Relaxed point defects in FeP4 (C2221)

Each is one defect in a periodic cell, named by the atoms that it adds and removes. Nearby atoms may have rearranged, and its site needn't be the most stable one. Unless it was free, the lattice is the bulk crystal's, which may come from another functional.

Fe in place of one P atom (Fe13P47, charge -3), loosely relaxed in r2SCAN:
60
Lattice="0 -10.2047 0 -7.4836 -5.1024 5.5297 -7.4836 -5.1024 -5.5297" pbc="T T T"
P -8.38 -6.955 -4.781
P -8.474 -10.022 -4.402
P -6.043 -4.908 -4.448
Fe -7.496 -13.539 -4.171
P -8.945 -15.106 -3.879
P -6.392 -10.094 -3.59
P -9.098 -12.058 -3.495
P -6.602 -6.986 -3.483
P -6.591 -13.342 -2.08
P -11.594 -13.427 -2.02
P -9.092 -8.346 -2.014
P -4.125 -8.319 -2.002
P -8.934 -15.491 -1.699
P -11.404 -10.385 -1.676
P -3.926 -5.308 -1.67
Fe -4.846 -12.097 -1.49
Fe -6.332 -10.545 -1.464
Fe -12.48 -17.065 -1.416
Fe -9.987 -11.97 -1.377
Fe -2.487 -6.88 -1.371
Fe -7.501 -6.849 -1.381
P -3.618 -10.385 -1.151
P -11.036 -15.488 -1.097
P -8.414 -10.395 -1.086
P -6.043 -5.286 -1.091
P -8.383 -13.427 -0.78
P -10.881 -8.339 -0.771
P -13.372 -13.469 -0.72
P -5.95 -8.452 -0.744
P -3.343 -3.279 -0.749
P -13.362 -17.14 0.732
P -5.958 -11.977 0.659
P -8.368 -6.956 0.734
P -10.888 -12.056 0.752
P -3.393 -6.949 0.753
P -3.574 -9.994 1.037
P -11.04 -15.116 1.077
P -8.57 -10.033 1.051
P -6.031 -4.892 1.059
Fe -12.477 -13.54 1.4
Fe -7.495 -13.52 1.352
Fe -9.972 -8.43 1.37
Fe -4.987 -8.403 1.407
Fe -2.484 -3.332 1.372
P -6.461 -9.979 1.641
P -8.931 -15.106 1.66
P -11.421 -10.004 1.684
P -3.929 -4.895 1.674
P -11.556 -17.233 1.989
P -9.103 -12.057 2.034
P -4.118 -12.05 1.963
P -6.589 -6.952 2.026
P -6.596 -13.428 3.473
P -9.066 -8.366 3.499
P -8.947 -15.491 3.839
P -6.432 -10.386 3.839
Fe -7.488 -6.868 4.148
P -6.035 -5.285 4.443
P -8.508 -10.407 4.484
P -8.381 -13.458 4.768

Fe in place of one P atom (Fe13P47, charge +2, atomic moments summing to 3.1 μB), relaxed in r2SCAN:
60
Lattice="0 -10.2047 0 -7.4836 -5.1024 5.5297 -7.4836 -5.1024 -5.5297" pbc="T T T"
P -8.391 -6.969 -4.752
P -8.555 -10.043 -4.458
P -6.044 -4.945 -4.424
Fe -7.492 -13.565 -4.138
P -6.442 -10.12 -3.981
P -8.94 -15.131 -3.837
P -9.077 -12.089 -3.468
P -6.62 -6.984 -3.46
P -6.652 -13.432 -2.053
P -11.568 -13.431 -1.959
P -9.083 -8.367 -2.02
P -4.136 -8.308 -1.976
Fe -6.125 -10.022 -1.751
P -3.931 -5.297 -1.654
P -8.941 -15.491 -1.643
P -11.399 -10.403 -1.64
Fe -12.474 -17.098 -1.387
Fe -9.946 -11.981 -1.351
Fe -4.98 -12.012 -1.419
Fe -7.482 -6.871 -1.338
Fe -2.498 -6.887 -1.348
P -11.047 -15.508 -1.053
P -13.518 -10.406 -1.057
P -8.401 -10.392 -1.118
P -3.594 -10.389 -1.055
P -6.037 -5.255 -1.063
P -13.401 -13.471 -0.726
P -8.389 -13.45 -0.715
P -10.866 -8.365 -0.741
P -3.347 -3.273 -0.718
P -5.837 -8.087 -0.529
P -13.354 -17.233 0.71
P -5.92 -12.042 0.744
P -10.885 -12.081 0.785
P -8.391 -6.959 0.783
P -3.373 -6.948 0.81
P -11.029 -15.143 1.124
P -8.545 -10.031 1.05
P -3.577 -10.009 1.122
P -6.042 -4.903 1.112
Fe -7.495 -13.539 1.395
Fe -9.979 -8.453 1.383
Fe -4.996 -8.392 1.449
Fe -2.494 -3.34 1.392
Fe -12.514 -13.603 1.508
P -8.93 -15.118 1.702
P -11.422 -10.031 1.693
P -6.452 -10.002 1.682
P -3.937 -4.915 1.714
P -11.56 -17.212 2.003
P -9.089 -12.085 2.05
P -4.12 -12.08 2.024
P -6.617 -6.955 2.089
P -6.595 -13.46 3.509
P -9.077 -8.348 3.494
P -8.941 -15.497 3.88
P -6.435 -10.417 3.851
Fe -7.501 -6.879 4.186
P -8.543 -10.407 4.432
P -8.383 -13.468 4.806

Fe in place of one P atom (Fe13P47, charge +4, atomic moments summing to 3.1 μB), loosely relaxed in r2SCAN:
60
Lattice="0 -10.2047 0 -7.4836 -5.1024 5.5297 -7.4836 -5.1024 -5.5297" pbc="T T T"
P -8.393 -6.985 -4.783
P -8.544 -10.011 -4.424
P -6.136 -4.965 -4.432
Fe -7.598 -13.531 -4.248
P -8.966 -15.141 -3.923
P -6.435 -10.006 -3.812
P -9.108 -12.058 -3.554
P -6.621 -7.002 -3.486
Fe -5.033 -3.797 -2.711
P -11.588 -13.456 -2.056
P -4.107 -8.315 -2.054
P -9.066 -8.351 -1.998
P -8.875 -15.493 -1.733
P -11.443 -10.427 -1.687
P -6.439 -10.417 -1.636
P -3.899 -5.314 -1.46
Fe -9.94 -12.031 -1.386
Fe -7.487 -6.889 -1.384
Fe -2.466 -6.86 -1.431
Fe -12.462 -17.105 -1.339
Fe -4.931 -11.961 -1.322
P -11.007 -15.497 -1.125
P -3.529 -10.349 -1.126
P -6.003 -5.312 -1.051
P -8.542 -10.4 -1.045
P -10.918 -8.386 -0.774
P -8.525 -13.451 -0.654
P -13.36 -13.45 -0.74
P -5.882 -8.344 -0.732
P -3.336 -3.226 -0.657
P -10.868 -12.111 0.705
P -8.385 -6.968 0.742
P -13.398 -17.144 0.813
P -5.898 -12.031 0.806
P -3.422 -6.951 0.75
P -11.019 -15.055 1.032
P -8.536 -10.009 1.136
P -3.591 -10.03 1.072
P -6.06 -4.907 1.086
Fe -7.511 -13.518 1.29
P -11.389 -10.028 1.292
Fe -12.476 -13.535 1.375
Fe -4.999 -8.428 1.373
Fe -2.498 -3.333 1.442
Fe -10.006 -8.441 1.485
P -8.929 -15.125 1.649
P -6.431 -9.996 1.713
P -3.955 -4.908 1.686
P -9.092 -12.058 2.011
P -6.598 -6.979 2.036
P -11.535 -17.084 2.053
P -4.11 -12.081 2.065
P -6.597 -13.436 3.496
P -9.058 -8.334 3.545
P -8.912 -15.503 3.841
P -6.405 -10.39 3.896
Fe -7.492 -6.883 4.155
P -6.083 -5.291 4.404
P -8.506 -10.399 4.461
P -8.394 -13.447 4.758

Fe in place of one P atom (Fe13P47, charge -2, atomic moments summing to 0.9 μB), loosely relaxed in r2SCAN:
60
Lattice="0 -10.2047 0 -7.4836 -5.1024 5.5297 -7.4836 -5.1024 -5.5297" pbc="T T T"
P -8.379 -6.957 -4.782
P -6.043 -4.917 -4.452
P -8.487 -10.026 -4.418
Fe -7.491 -13.543 -4.17
P -8.941 -15.11 -3.877
P -6.388 -10.103 -3.689
P -9.094 -12.063 -3.496
P -6.604 -6.985 -3.486
P -6.593 -13.39 -2.075
P -11.591 -13.432 -2.02
P -9.085 -8.353 -2.02
P -4.121 -8.32 -2.005
P -8.935 -15.491 -1.696
P -11.404 -10.39 -1.675
P -3.928 -5.305 -1.674
Fe -4.896 -12.057 -1.468
Fe -6.361 -10.454 -1.523
Fe -12.477 -17.079 -1.413
Fe -9.985 -11.977 -1.376
Fe -2.489 -6.876 -1.37
Fe -7.504 -6.846 -1.378
P -11.038 -15.493 -1.094
P -8.45 -10.405 -1.068
P -3.592 -10.386 -1.139
P -6.04 -5.287 -1.088
P -8.382 -13.431 -0.772
P -10.873 -8.349 -0.766
P -3.358 -3.266 -0.752
P -13.373 -13.469 -0.727
P -5.919 -8.402 -0.71
P -13.353 -17.161 0.723
P -10.883 -12.06 0.75
P -5.941 -11.988 0.669
P -8.373 -6.955 0.74
P -3.39 -6.95 0.758
P -3.567 -9.993 1.046
P -11.036 -15.114 1.077
P -8.568 -10.032 1.069
P -6.032 -4.893 1.067
Fe -12.476 -13.538 1.403
Fe -7.492 -13.521 1.354
Fe -9.976 -8.431 1.378
Fe -4.985 -8.403 1.41
Fe -2.483 -3.334 1.371
P -6.456 -9.981 1.645
P -8.928 -15.106 1.662
P -11.423 -10.009 1.679
P -3.927 -4.899 1.675
P -11.561 -17.217 1.998
P -9.101 -12.062 2.037
P -4.114 -12.051 1.972
P -6.591 -6.954 2.03
P -6.596 -13.435 3.475
P -9.072 -8.357 3.5
P -8.937 -15.493 3.84
P -6.43 -10.395 3.84
Fe -7.487 -6.87 4.148
P -6.034 -5.288 4.441
P -8.516 -10.403 4.473
P -8.382 -13.458 4.771

Fe in place of one P atom (Fe13P47, charge -4, atomic moments summing to 0.9 μB), loosely relaxed in r2SCAN:
60
Lattice="0 -10.2047 0 -7.4836 -5.1024 5.5297 -7.4836 -5.1024 -5.5297" pbc="T T T"
P -8.376 -6.955 -4.78
P -8.473 -10.019 -4.403
P -6.041 -4.904 -4.448
Fe -7.5 -13.541 -4.178
P -8.949 -15.111 -3.884
P -6.389 -10.097 -3.575
P -9.099 -12.053 -3.494
P -6.597 -6.985 -3.476
P -6.586 -13.343 -2.091
P -11.6 -13.43 -2.015
P -9.099 -8.343 -2.015
P -4.129 -8.332 -1.999
P -8.938 -15.485 -1.699
P -11.405 -10.382 -1.677
P -3.924 -5.316 -1.67
Fe -4.837 -12.138 -1.498
Fe -12.484 -17.057 -1.421
Fe -9.993 -11.97 -1.374
Fe -6.35 -10.542 -1.42
Fe -2.485 -6.886 -1.368
Fe -7.506 -6.847 -1.377
P -3.629 -10.409 -1.159
P -11.038 -15.477 -1.104
P -8.426 -10.396 -1.072
P -6.042 -5.291 -1.09
P -8.38 -13.426 -0.783
P -10.886 -8.332 -0.776
P -13.37 -13.469 -0.686
P -5.951 -8.454 -0.727
P -3.344 -3.289 -0.745
P -5.949 -11.974 0.575
P -13.362 -17.126 0.725
P -8.364 -6.958 0.737
P -10.89 -12.052 0.757
P -3.396 -6.953 0.757
P -3.576 -10.005 1.037
P -11.037 -15.112 1.064
P -8.558 -10.033 1.058
P -6.028 -4.887 1.054
Fe -7.495 -13.518 1.34
Fe -12.471 -13.528 1.406
Fe -9.967 -8.431 1.366
Fe -4.982 -8.404 1.412
Fe -2.48 -3.328 1.373
P -8.929 -15.103 1.652
P -11.418 -10.002 1.684
P -6.45 -10.008 1.651
P -3.927 -4.888 1.673
P -11.552 -17.224 1.978
P -9.099 -12.054 2.032
P -4.129 -12.04 1.95
P -6.587 -6.959 2.034
P -6.599 -13.415 3.458
P -9.065 -8.37 3.505
P -8.952 -15.496 3.833
P -6.433 -10.359 3.863
Fe -7.488 -6.865 4.154
P -6.036 -5.279 4.442
P -8.508 -10.406 4.498
P -8.38 -13.46 4.761

P in place of one Fe atom (Fe11P49, charge +1), loosely relaxed in r2SCAN:
60
Lattice="0 -10.2047 0 -7.4836 -5.1024 5.5297 -7.4836 -5.1024 -5.5297" pbc="T T T"
P -8.375 -6.971 -4.802
P -8.539 -9.99 -4.475
P -5.945 -4.953 -4.391
P -7.531 -13.405 -4.187
P -9.034 -15.192 -3.901
P -6.426 -9.98 -3.851
P -9.219 -11.954 -3.521
P -6.589 -6.973 -3.483
P -6.472 -13.521 -1.957
P -11.583 -13.431 -2.047
P -9.082 -8.332 -2.042
P -4.108 -8.327 -2.046
P -8.902 -15.503 -1.719
P -11.43 -10.374 -1.659
P -6.427 -10.406 -1.678
P -3.93 -5.279 -1.675
Fe -12.467 -17.06 -1.382
Fe -9.974 -11.964 -1.41
Fe -4.977 -11.98 -1.383
Fe -7.471 -6.874 -1.391
Fe -2.504 -6.868 -1.406
P -11.016 -15.477 -1.109
P -8.528 -10.38 -1.097
P -3.552 -10.381 -1.096
P -13.538 -10.391 -1.031
P -6.013 -5.317 -1.033
P -8.355 -13.461 -0.806
P -13.367 -13.442 -0.751
P -5.892 -8.355 -0.757
P -3.38 -3.243 -0.751
P -10.867 -8.335 -0.75
P -13.266 -17.038 0.712
P -10.838 -12.087 0.733
P -5.899 -12.067 0.747
P -8.37 -6.949 0.734
P -3.442 -6.944 0.709
P -11.009 -15.09 1.064
P -8.532 -10.013 1.061
P -3.608 -10.045 1.071
P -6.05 -4.917 1.129
Fe -12.473 -13.516 1.38
Fe -7.482 -13.54 1.372
Fe -9.972 -8.431 1.373
Fe -5 -8.43 1.368
Fe -2.492 -3.32 1.369
P -8.915 -15.111 1.633
P -11.366 -10.043 1.664
P -6.436 -10.014 1.664
P -3.964 -4.878 1.688
P -11.553 -17.17 2.034
P -9.068 -12.073 1.996
P -4.132 -12.092 2.026
P -6.598 -6.959 2.044
P -6.598 -13.436 3.528
P -9.081 -8.338 3.49
P -8.938 -15.518 3.815
P -6.432 -10.382 3.836
Fe -7.493 -6.87 4.159
P -8.534 -10.394 4.423
P -8.481 -13.468 4.646

P in place of one Fe atom (Fe11P49, charge +3), loosely relaxed in r2SCAN:
60
Lattice="0 -10.2047 0 -7.4836 -5.1024 5.5297 -7.4836 -5.1024 -5.5297" pbc="T T T"
P -8.365 -6.993 -4.81
P -8.534 -9.994 -4.47
P -7.489 -13.479 -4.143
P -8.993 -15.206 -3.815
P -6.435 -9.988 -3.841
P -9.181 -11.971 -3.479
P -6.604 -7.007 -3.473
P -11.59 -13.437 -2.038
P -9.086 -8.339 -2.033
P -4.108 -8.338 -2.041
P -6.543 -13.473 -1.906
P -8.916 -15.523 -1.652
P -11.417 -10.382 -1.669
P -6.433 -10.403 -1.667
P -3.928 -5.291 -1.673
Fe -12.477 -17.076 -1.373
Fe -9.98 -11.975 -1.39
Fe -4.995 -11.992 -1.39
Fe -7.474 -6.883 -1.385
Fe -2.492 -6.89 -1.381
P -11.036 -15.486 -1.094
P -8.534 -10.383 -1.077
P -3.553 -10.393 -1.09
P -6.024 -5.336 -1.064
P -13.373 -13.455 -0.754
P -8.392 -13.455 -0.748
P -5.888 -8.359 -0.75
P -10.867 -8.345 -0.744
P -3.384 -3.251 -0.746
P -13.274 -17.057 0.715
P -10.87 -12.063 0.739
P -8.376 -6.96 0.744
P -3.421 -6.963 0.729
P -5.889 -12.045 0.755
P -13.451 -10.107 1.044
P -11.019 -15.101 1.079
P -8.532 -10.009 1.079
P -3.585 -9.996 1.066
P -6.044 -4.913 1.099
Fe -12.485 -13.523 1.382
Fe -7.483 -13.529 1.373
Fe -9.975 -8.427 1.381
Fe -4.994 -8.423 1.375
Fe -2.481 -3.321 1.376
P -8.919 -15.111 1.65
P -11.379 -10.004 1.679
P -6.432 -10.005 1.67
P -3.946 -4.891 1.68
P -11.545 -17.182 2.043
P -9.083 -12.057 2.012
P -4.103 -12.074 2.035
P -6.599 -6.972 2.032
P -6.584 -13.45 3.493
P -9.085 -8.344 3.495
P -8.94 -15.54 3.831
P -6.437 -10.387 3.84
Fe -7.494 -6.881 4.15
P -8.537 -10.398 4.428
P -6.05 -5.312 4.42
P -8.434 -13.477 4.646

P in place of one Fe atom (Fe11P49, charge -1), loosely relaxed in r2SCAN:
60
Lattice="0 -10.2047 0 -7.4836 -5.1024 5.5297 -7.4836 -5.1024 -5.5297" pbc="T T T"
P -8.387 -6.981 -4.809
P -8.525 -9.938 -4.507
P -6.022 -4.9 -4.331
P -7.501 -13.13 -4.119
P -8.941 -15.097 -3.997
P -6.43 -9.925 -3.844
P -9.144 -11.879 -3.459
P -6.593 -6.985 -3.491
P -11.574 -13.442 -2.054
P -6.462 -13.545 -2.016
P -9.097 -8.343 -2.042
P -4.098 -8.331 -2.045
P -8.897 -15.518 -1.797
P -6.432 -10.414 -1.694
P -3.94 -5.291 -1.666
P -11.446 -10.408 -1.637
Fe -12.482 -17.076 -1.382
Fe -9.975 -11.986 -1.389
Fe -4.976 -11.98 -1.394
Fe -7.479 -6.893 -1.4
Fe -2.503 -6.875 -1.393
P -11.002 -15.502 -1.135
P -8.531 -10.396 -1.088
P -3.542 -10.388 -1.101
P -13.543 -10.412 -0.976
P -6.014 -5.322 -0.995
P -8.344 -13.491 -0.831
P -13.361 -13.447 -0.761
P -5.883 -8.355 -0.754
P -3.395 -3.251 -0.756
P -10.881 -8.357 -0.743
P -13.313 -16.95 0.697
P -10.841 -12.081 0.734
P -5.9 -12.075 0.75
P -8.372 -6.965 0.713
P -3.395 -6.953 0.733
P -11.008 -15.102 1.04
P -8.538 -10.017 1.067
P -3.55 -10.031 1.056
P -6.04 -4.955 1.154
Fe -7.482 -13.564 1.376
Fe -12.448 -13.511 1.37
Fe -9.99 -8.437 1.365
Fe -4.98 -8.436 1.37
Fe -2.517 -3.326 1.372
P -8.919 -15.15 1.597
P -11.415 -10.034 1.677
P -6.429 -10.016 1.661
P -3.959 -4.898 1.705
P -11.58 -17.185 2.034
P -9.071 -12.082 2.008
P -4.136 -12.103 2.031
P -6.598 -6.976 2.05
P -9.094 -8.339 3.476
P -6.628 -13.473 3.567
P -8.94 -15.517 3.759
P -6.436 -10.39 3.832
Fe -7.494 -6.885 4.153
P -8.537 -10.392 4.421
P -8.513 -13.551 4.721

P in place of one Fe atom (Fe11P49, charge +2, atomic moments summing to 0.7 μB), loosely relaxed in r2SCAN:
60
Lattice="0 -10.2047 0 -7.4836 -5.1024 5.5297 -7.4836 -5.1024 -5.5297" pbc="T T T"
P -8.369 -6.978 -4.811
P -8.538 -9.988 -4.477
P -7.507 -13.44 -4.165
P -9.009 -15.196 -3.86
P -6.433 -9.981 -3.849
P -9.2 -11.959 -3.501
P -6.595 -6.987 -3.483
P -11.587 -13.432 -2.044
P -9.086 -8.333 -2.042
P -4.109 -8.329 -2.049
P -6.505 -13.49 -1.928
P -8.906 -15.511 -1.688
P -11.424 -10.375 -1.67
P -6.432 -10.399 -1.675
P -3.929 -5.283 -1.677
Fe -12.474 -17.066 -1.38
Fe -9.978 -11.966 -1.402
Fe -4.985 -11.977 -1.386
Fe -7.472 -6.881 -1.393
Fe -2.498 -6.878 -1.399
P -11.025 -15.479 -1.106
P -8.533 -10.377 -1.089
P -3.55 -10.381 -1.095
P -6.02 -5.324 -1.056
P -8.374 -13.454 -0.778
P -13.371 -13.448 -0.756
P -5.887 -8.355 -0.755
P -10.868 -8.338 -0.751
P -3.384 -3.243 -0.753
P -13.266 -17.043 0.713
P -10.856 -12.07 0.734
P -8.372 -6.95 0.734
P -3.429 -6.949 0.715
P -5.894 -12.052 0.751
P -11.014 -15.093 1.067
P -13.438 -10.085 1.079
P -8.533 -10.006 1.067
P -3.592 -10.013 1.066
P -6.047 -4.912 1.108
Fe -12.479 -13.52 1.377
Fe -7.483 -13.534 1.37
Fe -9.974 -8.422 1.372
Fe -4.995 -8.42 1.37
Fe -2.486 -3.316 1.367
P -8.918 -15.11 1.638
P -11.373 -10.017 1.669
P -6.434 -10.003 1.663
P -3.954 -4.88 1.679
P -11.547 -17.171 2.04
P -9.075 -12.062 1.999
P -4.116 -12.079 2.029
P -6.598 -6.961 2.034
P -6.591 -13.442 3.507
P -9.085 -8.339 3.488
P -8.938 -15.526 3.819
P -6.436 -10.382 3.834
Fe -7.494 -6.876 4.149
P -8.537 -10.394 4.421
P -6.052 -5.3 4.452
P -8.46 -13.473 4.644
